Relaxed crystal structures

Sb4AsTe7 (P-3m1), relaxed in vdW-DF3-opt2:
{"group": "P-3m1", "cell": {"a": 4.367, "c": 22.768}, "sites": [["Sb", "2d", "1/3", "2/3", 0.1549], ["Sb", "2d", "1/3", "2/3", 0.4144], ["As", "1a", 0, 0, 0], ["Te", "1b", 0, 0, 0.5], ["Te", "2c", 0, 0, 0.2278], ["Te", "2d", "1/3", "2/3", 0.6602], ["Te", "2d", "1/3", "2/3", 0.9311]]}

Zr5As2Te4 (R-3m), relaxed in vdW-DF3-opt2:
{"group": "R-3m", "cell": {"a": 3.856, "c": 61.645}, "sites": [["Zr", "3a", 0, 0, 0], ["Zr", "6c", 0, 0, 0.0631], ["Zr", "6c", 0, 0, 0.4444], ["As", "6c", 0, 0, 0.2466], ["Te", "6c", 0, 0, 0.1414], ["Te", "6c", 0, 0, 0.364]]}

Zr2AsTe2 (R-3m), relaxed in vdW-DF3-opt2:
{"group": "R-3m", "cell": {"a": 3.88, "c": 29.409}, "sites": [["As", "3a", 0, 0, 0], ["Zr", "6c", 0, 0, 0.3849], ["Te", "6c", 0, 0, 0.2186]]}

Sb8Te3 (R-3m), relaxed in vdW-DF3-opt2:
{"group": "R-3m", "cell": {"a": 4.346, "c": 64.058}, "sites": [["Sb", "6c", 0, 0, 0.0947], ["Sb", "6c", 0, 0, 0.1786], ["Sb", "6c", 0, 0, 0.3638], ["Sb", "6c", 0, 0, 0.452], ["Te", "3a", 0, 0, 0], ["Te", "6c", 0, 0, 0.2763]]}

SbTe (P-3m1), relaxed in vdW-DF3-opt2:
{"group": "P-3m1", "cell": {"a": 4.331, "c": 23.793}, "sites": [["Sb", "2c", 0, 0, 0.1273], ["Sb", "2d", "1/3", "2/3", 0.2926], ["Sb", "2d", "1/3", "2/3", 0.5326], ["Te", "2c", 0, 0, 0.3647], ["Te", "2d", "1/3", "2/3", 0.0556], ["Te", "2d", "1/3", "2/3", 0.7897]]}

InSb2Te4 (R-3m), relaxed in vdW-DF3-opt2:
{"group": "R-3m", "cell": {"a": 4.354, "c": 40.464}, "sites": [["In", "3a", 0, 0, 0], ["Sb", "6c", 0, 0, 0.4269], ["Te", "6c", 0, 0, 0.1357], ["Te", "6c", 0, 0, 0.2884]]}

Sn4SbTe7 (P-3m1), relaxed in vdW-DF3-opt2:
{"group": "P-3m1", "cell": {"a": 4.301, "c": 23.975}, "sites": [["Sn", "2d", "1/3", "2/3", 0.1686], ["Sn", "2d", "1/3", "2/3", 0.4182], ["Sb", "1a", 0, 0, 0], ["Te", "1b", 0, 0, 0.5], ["Te", "2c", 0, 0, 0.2377], ["Te", "2d", "1/3", "2/3", 0.6517], ["Te", "2d", "1/3", "2/3", 0.9232]]}

Zr2AsTe2 (R-3m), relaxed in LDA:
{"group": "R-3m", "cell": {"a": 3.82, "c": 28.784}, "sites": [["As", "3a", 0, 0, 0], ["Zr", "6c", 0, 0, 0.3854], ["Te", "6c", 0, 0, 0.2174]]}
